Relaxed crystal structures

Rb4U3O8(AsO4)2 (P21/m), relaxed in r2SCAN+rVV10:
{"group": "P2_1/m", "cell": {"a": 6.909, "b": 17.387, "c": 7.044, "beta": 90.69}, "sites": [["Rb", "2a", 0, 0, 0], ["Rb", "2e", 0.0501, 0.25, 0.9616], ["Rb", "4f", 0.1015, 0.1193, 0.4588], ["U", "2e", 0.5783, 0.25, 0.2876], ["U", "4f", 0.4249, 0.6426, 0.2141], ["As", "4f", 0.3995, 0.5535, 0.7112], ["O", "2e", 0.3151, 0.25, 0.2635], ["O", "2e", 0.5617, 0.25, 0.6033], ["O", "2e", 0.5977, 0.25, 0.9687], ["O", "2e", 0.8413, 0.25, 0.3157], ["O", "4f", 0.1622, 0.638, 0.242], ["O", "4f", 0.1911, 0.5137, 0.6518], ["O", "4f", 0.3137, 0.141, 0.8196], ["O", "4f", 0.3629, 0.6181, 0.8903], ["O", "4f", 0.4176, 0.5072, 0.2316], ["O", "4f", 0.4801, 0.6193, 0.5493]]}

Rb2Th(AsO4)2 (P21/c), relaxed in r2SCAN+rVV10:
{"group": "P2_1/c", "cell": {"a": 7.971, "b": 11.411, "c": 10.022, "beta": 116.57}, "sites": [["Rb", "4e", 0.1487, 0.1253, 0.05], ["Rb", "4e", 0.3345, 0.1143, 0.453], ["Th", "4e", 0.2571, 0.6389, 0.279], ["As", "4e", 0.0646, 0.6371, 0.851], ["As", "4e", 0.4639, 0.6319, 0.6372], ["O", "4e", 0.0351, 0.0141, 0.7444], ["O", "4e", 0.0355, 0.2415, 0.2511], ["O", "4e", 0.0612, 0.64, 0.0184], ["O", "4e", 0.2352, 0.6092, 0.5187], ["O", "4e", 0.2854, 0.6517, 0.87], ["O", "4e", 0.4333, 0.0186, 0.7447], ["O", "4e", 0.4487, 0.1417, 0.9885], ["O", "4e", 0.4938, 0.7414, 0.2322]]}

Rb2AsCl5 (P21/c), relaxed in r2SCAN+rVV10:
{"group": "P2_1/c", "cell": {"a": 11.023, "b": 11.576, "c": 9.163, "beta": 127.37}, "sites": [["Rb", "4e", 0.1545, 0.1475, 0.5278], ["Rb", "4e", 0.6256, 0.1424, 0.4738], ["As", "4e", 0.226, -0.0022, -0.0055], ["Cl", "4e", 0.3763, 0.1274, 0.002], ["Cl", "4e", 0.2412, 0.1045, 0.2421], ["Cl", "4e", 0.4595, 0.8872, 0.2451], ["Cl", "4e", 0.0029, 0.1135, 0.7527], ["Cl", "4e", 0.2161, 0.8843, 0.7546]]}
